Relaxed structures from a DFT study of the reaction SiH2Cl2(g) + H* → SiH2Cl* + HCl(g) (exchange with a surface group; the two bonds swap partners) at a surface C atom on H-covered 4H-SiC(000-1)

They can include metastable forms, forms that only their symmetry keeps from distorting, and reference structures, such as a clean host or a free molecule. Many lattices were held, and may come from another functional. Learned potentials proposed many of the starting structures, and made any amorphous part.

A slab (48 C, 2 Cl, 26 H and 49 Si atoms), relaxed in r2SCAN+rVV10 with the first 36 atoms held:
125
Lattice="10.6518 0 0 -5.3259 9.2247 0 0 0 27.5" pbc="T T F"
H 3.551 0 6
H 8.877 0 6
H 0.888 1.538 6
H 6.213 1.538 6
H -1.775 3.075 6
H 3.551 3.075 6
H 0.888 4.612 6
H 6.213 4.612 6
H -1.775 6.15 6
H 3.551 6.15 6
H -4.438 7.687 6
H 0.888 7.687 6
Si 3.551 0 7.49
Si 8.877 0 7.49
Si 0.888 1.538 7.49
Si 6.213 1.538 7.49
Si -1.775 3.075 7.49
Si 3.551 3.075 7.49
Si 0.888 4.612 7.49
Si 6.213 4.612 7.49
Si -1.775 6.15 7.49
Si 3.551 6.15 7.49
Si -4.438 7.687 7.49
Si 0.888 7.687 7.49
C 0 0 8.117
C 5.326 0 8.117
C 2.663 1.538 8.117
C 7.989 1.538 8.117
C 0 3.075 8.117
C 5.326 3.075 8.117
C -2.663 4.612 8.117
C 2.663 4.612 8.117
C 0 6.15 8.117
C 5.326 6.15 8.117
C -2.663 7.687 8.117
C 2.663 7.687 8.117
Si 0 0 10.007
Si 5.326 0 10.007
Si 2.663 1.537 10.008
Si 7.989 1.537 10.007
Si 0 3.075 10.007
Si 5.326 3.075 10.007
Si -2.663 4.612 10.007
Si 2.663 4.612 10.007
Si 0 6.15 10.007
Si 5.326 6.15 10.008
Si -2.663 7.687 10.008
Si 2.663 7.687 10.008
C 3.551 0 10.641
C 8.877 0 10.642
C 0.887 1.537 10.641
C 6.214 1.537 10.641
C -1.775 3.075 10.641
C 3.551 3.075 10.641
C 0.888 4.613 10.641
C 6.213 4.612 10.641
C -1.775 6.15 10.641
C 3.551 6.15 10.642
C -4.439 7.687 10.641
C 0.888 7.687 10.642
Si 3.551 0 12.525
Si 8.877 0 12.526
Si 0.887 1.537 12.524
Si 6.213 1.537 12.524
Si -1.775 3.075 12.524
Si 3.55 3.075 12.525
Si 0.888 4.613 12.525
Si 6.214 4.613 12.524
Si -1.775 6.15 12.525
Si 3.55 6.15 12.525
Si -4.439 7.688 12.525
Si 0.888 7.687 12.525
C 1.775 0 13.154
C 7.101 0 13.155
C -0.887 1.538 13.156
C 4.438 1.537 13.154
C 1.775 3.075 13.153
C 7.101 3.075 13.153
C -0.888 4.612 13.155
C 4.438 4.613 13.155
C -3.551 6.15 13.154
C 1.775 6.15 13.156
C -0.888 7.687 13.156
C 4.438 7.687 13.156
Si 1.776 0.001 15.045
Si 7.101 0.001 15.046
Si -0.887 1.537 15.047
Si 4.438 1.536 15.045
Si 1.773 3.076 15.043
Si 7.102 3.074 15.042
Si -0.888 4.613 15.045
Si 4.438 4.613 15.046
Si 1.775 6.15 15.047
Si -3.55 6.151 15.044
Si -0.888 7.688 15.047
Si 4.438 7.688 15.048
C 3.55 0 15.642
C 8.876 0 15.644
C 0.889 1.538 15.643
C 6.214 1.539 15.641
C -1.776 3.075 15.641
C 3.55 3.075 15.636
C 0.887 4.613 15.64
C 6.215 4.612 15.639
C -1.776 6.15 15.643
C 3.551 6.149 15.646
C -4.437 7.688 15.642
C 0.888 7.688 15.644
H 3.547 0.004 16.744
H 8.876 0.001 16.747
H 0.894 1.541 16.747
H 6.212 1.539 16.744
H 3.538 3.067 16.737
H 8.871 3.075 16.744
H 0.889 4.611 16.742
H 6.224 4.611 16.741
H -1.779 6.148 16.746
H 3.547 6.148 16.749
H -4.435 7.689 16.745
H 0.888 7.69 16.747
H 4.988 4.276 18.694
Cl 4.409 1.519 19.251
Cl 2.209 4.029 19.382
Si 4.164 3.506 19.642
H 4.527 3.754 21.048

A slab (48 C, 2 Cl, 26 H and 49 Si atoms), relaxed in r2SCAN+rVV10 with the first 36 atoms held:
125
Lattice="10.6518 0 0 -5.3259 9.2247 0 0 0 27.5" pbc="T T F"
H 3.551 0 6
H 8.877 0 6
H 0.888 1.538 6
H 6.213 1.538 6
H -1.775 3.075 6
H 3.551 3.075 6
H 0.888 4.612 6
H 6.213 4.612 6
H -1.775 6.15 6
H 3.551 6.15 6
H -4.438 7.687 6
H 0.888 7.687 6
Si 3.551 0 7.49
Si 8.877 0 7.49
Si 0.888 1.538 7.49
Si 6.213 1.538 7.49
Si -1.775 3.075 7.49
Si 3.551 3.075 7.49
Si 0.888 4.612 7.49
Si 6.213 4.612 7.49
Si -1.775 6.15 7.49
Si 3.551 6.15 7.49
Si -4.438 7.687 7.49
Si 0.888 7.687 7.49
C 0 0 8.117
C 5.326 0 8.117
C 2.663 1.538 8.117
C 7.989 1.538 8.117
C 0 3.075 8.117
C 5.326 3.075 8.117
C -2.663 4.612 8.117
C 2.663 4.612 8.117
C 0 6.15 8.117
C 5.326 6.15 8.117
C -2.663 7.687 8.117
C 2.663 7.687 8.117
Si 0 0.001 10.006
Si 5.326 0 10.007
Si 2.663 1.538 10.008
Si 7.988 1.537 10.007
Si 0 3.075 10.007
Si 5.325 3.075 10.008
Si -2.664 4.612 10.006
Si 2.663 4.612 10.007
Si 0.001 6.149 10.007
Si 5.326 6.15 10.007
Si -2.662 7.688 10.007
Si 2.663 7.687 10.007
C 3.552 0.002 10.642
C 8.876 0 10.638
C 0.888 1.539 10.642
C 6.212 1.537 10.643
C -1.776 3.075 10.639
C 3.55 3.075 10.645
C 0.889 4.611 10.643
C 6.212 4.612 10.642
C -1.775 6.15 10.638
C 3.551 6.148 10.642
C -4.438 7.688 10.638
C 0.888 7.687 10.639
Si 3.55 0 12.527
Si 8.876 0 12.52
Si 0.888 1.537 12.526
Si 6.213 1.538 12.527
Si -1.776 3.075 12.521
Si 3.549 3.073 12.529
Si 0.888 4.612 12.527
Si 6.215 4.611 12.526
Si -1.774 6.149 12.519
Si 3.548 6.151 12.526
Si -4.438 7.688 12.52
Si 0.888 7.687 12.522
C 9.762 1.537 13.147
C -0.888 4.612 13.15
C -3.55 6.151 13.148
C -0.886 7.685 13.148
C 4.439 7.688 13.149
C 7.101 -0.001 13.152
C 4.437 1.541 13.167
C 1.779 3.075 13.166
C 7.101 3.074 13.153
C 4.436 4.608 13.162
C 1.775 6.15 13.154
C -3.551 9.224 13.151
Si 9.761 1.538 15.035
Si 7.106 3.074 15.044
Si -0.89 4.61 15.041
Si 4.443 4.619 15.049
Si -3.547 6.153 15.036
Si 1.772 6.151 15.046
Si -0.886 7.683 15.036
Si 4.44 7.691 15.038
Si -3.552 9.223 15.041
Si 1.776 9.222 15.043
Si 4.442 1.529 15.061
Si 1.766 3.075 15.061
C 8.877 0 15.635
C 0.881 1.533 15.631
C 6.217 1.537 15.645
C -1.775 3.074 15.634
C 0.884 4.615 15.642
C 6.219 4.615 15.633
C -1.775 6.149 15.634
C 3.551 6.155 15.636
C -4.438 7.686 15.636
C 0.886 7.688 15.639
C -1.776 9.216 15.631
C 3.548 3.069 15.725
H 8.881 0.006 16.738
H 0.858 1.518 16.731
H 6.241 1.528 16.747
H -1.761 3.07 16.736
H 0.852 4.625 16.743
H 6.248 4.63 16.733
H -1.773 6.148 16.737
H 3.55 6.185 16.737
H -4.437 7.687 16.738
H 0.881 7.688 16.742
H -1.781 9.193 16.73
Si 3.627 3.223 17.556
H 5.007 3.267 18.087
H 2.876 4.386 18.079
Cl 2.791 1.637 18.665
H 0.838 2.726 19.107
Cl -0.272 3.381 19.243

A slab (48 C, 2 Cl, 26 H and 49 Si atoms), relaxed in r2SCAN+rVV10 with the first 36 atoms held:
125
Lattice="10.6518 0 0 -5.3259 9.2247 0 0 0 27.5" pbc="T T F"
H 3.551 0 6
H 8.877 0 6
H 0.888 1.538 6
H 6.213 1.538 6
H -1.775 3.075 6
H 3.551 3.075 6
H 0.888 4.612 6
H 6.213 4.612 6
H -1.775 6.15 6
H 3.551 6.15 6
H -4.438 7.687 6
H 0.888 7.687 6
Si 3.551 0 7.49
Si 8.877 0 7.49
Si 0.888 1.538 7.49
Si 6.213 1.538 7.49
Si -1.775 3.075 7.49
Si 3.551 3.075 7.49
Si 0.888 4.612 7.49
Si 6.213 4.612 7.49
Si -1.775 6.15 7.49
Si 3.551 6.15 7.49
Si -4.438 7.687 7.49
Si 0.888 7.687 7.49
C 0 0 8.117
C 5.326 0 8.117
C 2.663 1.538 8.117
C 7.989 1.538 8.117
C 0 3.075 8.117
C 5.326 3.075 8.117
C -2.663 4.612 8.117
C 2.663 4.612 8.117
C 0 6.15 8.117
C 5.326 6.15 8.117
C -2.663 7.687 8.117
C 2.663 7.687 8.117
Si 0 0 10.007
Si 5.326 0 10.007
Si 2.663 1.537 10.007
Si 7.989 1.538 10.007
Si 0 3.075 10.007
Si 5.326 3.075 10.008
Si -2.663 4.612 10.007
Si 2.663 4.613 10.007
Si 0 6.15 10.007
Si 5.326 6.15 10.007
Si -2.663 7.687 10.007
Si 2.663 7.687 10.007
C 3.551 0 10.64
C 8.877 0 10.641
C 0.887 1.538 10.641
C 6.214 1.537 10.641
C -1.775 3.075 10.641
C 3.55 3.075 10.641
C 0.888 4.612 10.641
C 6.214 4.612 10.641
C -1.776 6.149 10.641
C 3.551 6.15 10.64
C -4.438 7.687 10.641
C 0.888 7.688 10.64
Si 3.551 0 12.523
Si 8.877 0 12.525
Si 0.887 1.537 12.524
Si 6.214 1.538 12.524
Si -1.776 3.075 12.525
Si 3.551 3.075 12.524
Si 0.888 4.612 12.524
Si 6.214 4.612 12.525
Si -1.776 6.149 12.524
Si 3.551 6.15 12.523
Si -4.438 7.687 12.524
Si 0.888 7.688 12.523
C 1.775 0 13.153
C 7.101 0 13.154
C -0.888 1.538 13.155
C 4.439 1.537 13.152
C 1.775 3.075 13.155
C 7.101 3.075 13.155
C -0.888 4.612 13.154
C 4.438 4.613 13.154
C -3.551 6.15 13.155
C 1.775 6.15 13.152
C -0.887 7.687 13.153
C 4.438 7.688 13.154
Si 1.776 -0.001 15.043
Si 7.1 0.001 15.046
Si -0.888 1.537 15.046
Si 4.439 1.536 15.042
Si 1.776 3.075 15.046
Si 7.1 3.075 15.047
Si -0.888 4.613 15.044
Si 4.438 4.613 15.045
Si -3.551 6.15 15.046
Si 1.777 6.151 15.042
Si -0.887 7.687 15.043
Si 4.439 7.687 15.044
C 8.876 0 15.641
C 0.888 1.537 15.641
C 6.213 1.538 15.642
C -1.775 3.075 15.642
C 3.551 3.074 15.637
C 0.888 4.615 15.639
C 6.213 4.613 15.644
C -1.775 6.15 15.641
C 3.55 6.151 15.638
C -4.438 7.688 15.641
C 0.888 7.687 15.64
C -1.775 9.224 15.636
H 3.551 0.001 16.738
H 0.89 1.527 16.744
H 6.208 1.538 16.745
H -1.775 3.076 16.745
H 3.566 3.072 16.739
H 0.889 4.626 16.741
H 6.209 4.612 16.747
H -1.774 6.152 16.744
H 3.547 6.15 16.74
H -4.438 7.689 16.744
H 0.888 7.685 16.743
H 3.549 9.222 16.744
H 1.012 3.242 18.675
Cl 3.016 1.29 19.318
Cl 3.463 4.601 19.311
Si 2.122 3.096 19.632
H 1.68 3.16 21.035

A slab (48 C, 2 Cl, 26 H and 49 Si atoms), relaxed in r2SCAN+rVV10 with the first 36 atoms held:
125
Lattice="10.6518 0 0 -5.3259 9.2247 0 0 0 27.5" pbc="T T F"
H 3.551 0 6
H 8.877 0 6
H 0.888 1.538 6
H 6.213 1.538 6
H -1.775 3.075 6
H 3.551 3.075 6
H 0.888 4.612 6
H 6.213 4.612 6
H -1.775 6.15 6
H 3.551 6.15 6
H -4.438 7.687 6
H 0.888 7.687 6
Si 3.551 0 7.49
Si 8.877 0 7.49
Si 0.888 1.538 7.49
Si 6.213 1.538 7.49
Si -1.775 3.075 7.49
Si 3.551 3.075 7.49
Si 0.888 4.612 7.49
Si 6.213 4.612 7.49
Si -1.775 6.15 7.49
Si 3.551 6.15 7.49
Si -4.438 7.687 7.49
Si 0.888 7.687 7.49
C 0 0 8.117
C 5.326 0 8.117
C 2.663 1.538 8.117
C 7.989 1.538 8.117
C 0 3.075 8.117
C 5.326 3.075 8.117
C -2.663 4.612 8.117
C 2.663 4.612 8.117
C 0 6.15 8.117
C 5.326 6.15 8.117
C -2.663 7.687 8.117
C 2.663 7.687 8.117
Si 0 0 10.007
Si 5.326 0 10.007
Si 2.663 1.537 10.007
Si 7.989 1.537 10.008
Si 0 3.075 10.007
Si 5.326 3.075 10.007
Si -2.663 4.612 10.007
Si 2.663 4.613 10.007
Si 0 6.15 10.007
Si 5.326 6.15 10.007
Si -2.663 7.687 10.008
Si 2.663 7.687 10.007
C 3.551 0 10.641
C 8.877 0 10.642
C 0.887 1.537 10.641
C 6.213 1.537 10.641
C -1.775 3.075 10.641
C 3.551 3.075 10.64
C 0.887 4.612 10.641
C 6.214 4.612 10.641
C -1.775 6.15 10.641
C 3.551 6.15 10.641
C -4.438 7.687 10.641
C 0.887 7.688 10.641
Si 3.551 0 12.524
Si 8.877 0 12.525
Si 0.888 1.537 12.524
Si 6.213 1.537 12.524
Si -1.776 3.075 12.524
Si 3.551 3.075 12.524
Si 0.888 4.612 12.524
Si 6.213 4.613 12.524
Si -1.776 6.15 12.525
Si 3.551 6.15 12.524
Si -4.438 7.687 12.525
Si 0.888 7.688 12.524
C 1.775 0 13.154
C 7.101 0 13.155
C -0.888 1.538 13.155
C 4.438 1.537 13.154
C 1.775 3.075 13.153
C 7.101 3.075 13.154
C -0.888 4.612 13.154
C 4.438 4.612 13.154
C -3.551 6.15 13.155
C 1.776 6.15 13.151
C -0.887 7.687 13.155
C 4.438 7.687 13.155
Si 1.776 -0.001 15.044
Si 7.101 0 15.046
Si -0.887 1.537 15.047
Si 4.438 1.537 15.044
Si 1.778 3.074 15.043
Si 7.099 3.075 15.044
Si -0.889 4.614 15.044
Si 4.437 4.612 15.045
Si -3.551 6.15 15.046
Si 1.777 6.151 15.04
Si -0.887 7.688 15.046
Si 4.438 7.687 15.047
C 3.551 0 15.641
C 8.877 0 15.643
C 0.889 1.538 15.64
C 6.213 1.538 15.641
C -1.776 3.076 15.64
C 3.552 3.075 15.64
C 0.888 4.613 15.633
C 6.213 4.612 15.641
C 3.55 6.149 15.642
C -1.776 6.151 15.642
C -4.438 7.688 15.642
C 0.888 7.686 15.641
H 3.55 0.002 16.744
H 8.876 -0.001 16.746
H 0.899 1.533 16.743
H 6.21 1.538 16.743
H 3.548 3.074 16.742
H 8.865 3.074 16.743
H 0.907 4.63 16.734
H 6.211 4.612 16.745
H 3.545 6.146 16.745
H -1.777 6.153 16.745
H -4.437 7.688 16.745
H 0.89 7.682 16.745
H -0.254 2.433 18.695
H -0.53 4.869 18.796
Cl 2.122 3.908 19.343
Si 0.093 3.678 19.4
Cl -0.536 3.526 21.332

A slab (48 C, 2 Cl, 26 H and 49 Si atoms), relaxed in r2SCAN+rVV10 with the first 36 atoms held:
125
Lattice="10.6518 0 0 -5.3259 9.2247 0 0 0 27.5" pbc="T T F"
H 3.551 0 6
H 8.877 0 6
H 0.888 1.538 6
H 6.213 1.538 6
H -1.775 3.075 6
H 3.551 3.075 6
H 0.888 4.612 6
H 6.213 4.612 6
H -1.775 6.15 6
H 3.551 6.15 6
H -4.438 7.687 6
H 0.888 7.687 6
Si 3.551 0 7.49
Si 8.877 0 7.49
Si 0.888 1.538 7.49
Si 6.213 1.538 7.49
Si -1.775 3.075 7.49
Si 3.551 3.075 7.49
Si 0.888 4.612 7.49
Si 6.213 4.612 7.49
Si -1.775 6.15 7.49
Si 3.551 6.15 7.49
Si -4.438 7.687 7.49
Si 0.888 7.687 7.49
C 0 0 8.117
C 5.326 0 8.117
C 2.663 1.538 8.117
C 7.989 1.538 8.117
C 0 3.075 8.117
C 5.326 3.075 8.117
C -2.663 4.612 8.117
C 2.663 4.612 8.117
C 0 6.15 8.117
C 5.326 6.15 8.117
C -2.663 7.687 8.117
C 2.663 7.687 8.117
Si 0 0 10.007
Si 5.326 0 10.007
Si 2.663 1.537 10.007
Si 7.989 1.537 10.007
Si 0 3.075 10.007
Si 5.326 3.075 10.007
Si -2.663 4.612 10.007
Si 2.663 4.612 10.007
Si 5.326 6.15 10.008
Si 0 6.15 10.007
Si -2.663 7.687 10.007
Si 2.663 7.687 10.008
C 3.55 0 10.641
C 8.876 0 10.641
C 0.887 1.537 10.641
C 6.214 1.537 10.641
C -1.775 3.075 10.642
C 3.55 3.075 10.641
C 0.887 4.612 10.64
C 6.214 4.612 10.641
C -1.776 6.15 10.642
C 3.55 6.15 10.641
C -4.438 7.687 10.641
C 0.887 7.687 10.641
Si 3.55 -0.001 12.524
Si 8.876 0 12.525
Si 0.887 1.537 12.524
Si 6.214 1.537 12.524
Si -1.775 3.075 12.526
Si 3.55 3.075 12.524
Si 0.887 4.612 12.524
Si 6.214 4.613 12.525
Si -1.775 6.15 12.526
Si 3.55 6.15 12.524
Si -4.438 7.688 12.525
Si 0.887 7.687 12.525
C 1.775 0 13.155
C 7.101 0 13.155
C -0.888 1.537 13.156
C 4.439 1.537 13.152
C 1.774 3.075 13.152
C 7.101 3.075 13.155
C -0.888 4.612 13.156
C 4.438 4.613 13.155
C -3.551 6.15 13.156
C 1.775 6.15 13.154
C -0.888 7.687 13.156
C 4.438 7.687 13.154
Si 1.775 0.001 15.047
Si -0.888 1.537 15.048
Si 4.439 1.535 15.041
Si 1.772 3.075 15.042
Si 7.102 3.075 15.047
Si -0.887 4.612 15.047
Si 4.438 4.614 15.045
Si 1.774 6.149 15.045
Si -3.55 6.151 15.047
Si -0.887 7.688 15.047
Si 4.438 7.688 15.045
Si 1.776 9.224 15.046
C 3.551 0.001 15.642
C 8.876 -0.001 15.644
C 0.888 1.538 15.642
C 6.213 1.537 15.642
C -1.775 3.075 15.644
C 3.55 3.074 15.63
C 0.888 4.612 15.642
C 6.213 4.612 15.644
C -1.775 6.15 15.643
C 3.549 6.151 15.641
C -4.438 7.687 15.643
C 0.888 7.687 15.643
H 3.551 0.005 16.745
H 0.892 1.542 16.745
H 6.213 1.534 16.744
H -1.774 3.075 16.747
H 3.533 3.057 16.73
H 0.891 4.608 16.744
H 6.218 4.615 16.748
H -1.774 6.15 16.746
H 3.546 6.156 16.743
H -4.439 7.689 16.746
H 0.89 7.683 16.746
H 3.551 9.218 16.748
H 4.293 4.964 18.73
H 4.886 2.581 18.776
Cl 2.124 3.172 19.311
Si 4.106 3.664 19.399
Cl 4.685 3.843 21.344
